Relaxed structures from a DFT study of gaseous InH(NEt2); name: (diethylamido)hydridoindium

They can include metastable forms and fragments. An ion may have rearranged or come apart. Learned potentials proposed many of the starting structures.

The neutral form of InH(NEt2) (4 C, 11 H, 1 In and 1 N atoms, doublet), relaxed in ωB97X-D3(BJ):
17
pbc="F F F"
In -1.517 -1.57 1.162
H -2.961 -0.82 1.844
C 1.494 -1.937 -0.051
C 1.093 -0.473 -0.159
N -0.198 -0.197 0.441
C -0.561 1.214 0.452
C -0.921 1.791 -0.92
H 0.777 -2.586 -0.581
H 1.532 -2.26 1.003
H 2.488 -2.106 -0.494
H 1.109 -0.183 -1.229
H 1.868 0.151 0.333
H 0.269 1.806 0.89
H -1.422 1.352 1.128
H -0.078 1.724 -1.625
H -1.202 2.853 -0.836
H -1.771 1.242 -1.357

The cation of InH(NEt2) (4 C, 11 H, 1 In and 1 N atoms, charge +1, singlet), relaxed in ωB97X-D3(BJ):
17
pbc="F F F"
In -0.972 1.363 0.627
H -1.869 2.618 1.206
C 0.718 -0.353 2.277
C 0.886 -0.898 0.868
N 0.077 -0.107 -0.05
C 0.053 -0.415 -1.473
C -0.871 0.565 -2.178
H 1.307 -0.91 3.019
H 1.064 0.699 2.341
H -0.338 -0.425 2.609
H 1.947 -0.854 0.565
H 0.574 -1.956 0.827
H 1.073 -0.346 -1.89
H -0.298 -1.45 -1.628
H -1.909 0.481 -1.795
H -0.933 0.383 -3.26
H -0.509 1.607 -2.065

The anion of InH(NEt2) (4 C, 11 H, 1 In and 1 N atoms, charge -1, singlet), relaxed in ωB97X-D3(BJ):
17
pbc="F F F"
In -0.087 1.127 2.648
H 1.385 2.246 2.246
C 0.163 1.613 -1.36
C 0.829 0.629 -0.383
N -0.025 0.21 0.703
C -0.966 -0.826 0.35
C -0.357 -2.237 0.272
H -0.753 1.184 -1.802
H 0.841 1.889 -2.19
H -0.121 2.531 -0.821
H 1.214 -0.237 -0.971
H 1.716 1.126 0.045
H -1.767 -0.845 1.112
H -1.481 -0.62 -0.618
H -1.113 -2.993 -0.014
H 0.064 -2.515 1.252
H 0.46 -2.282 -0.468
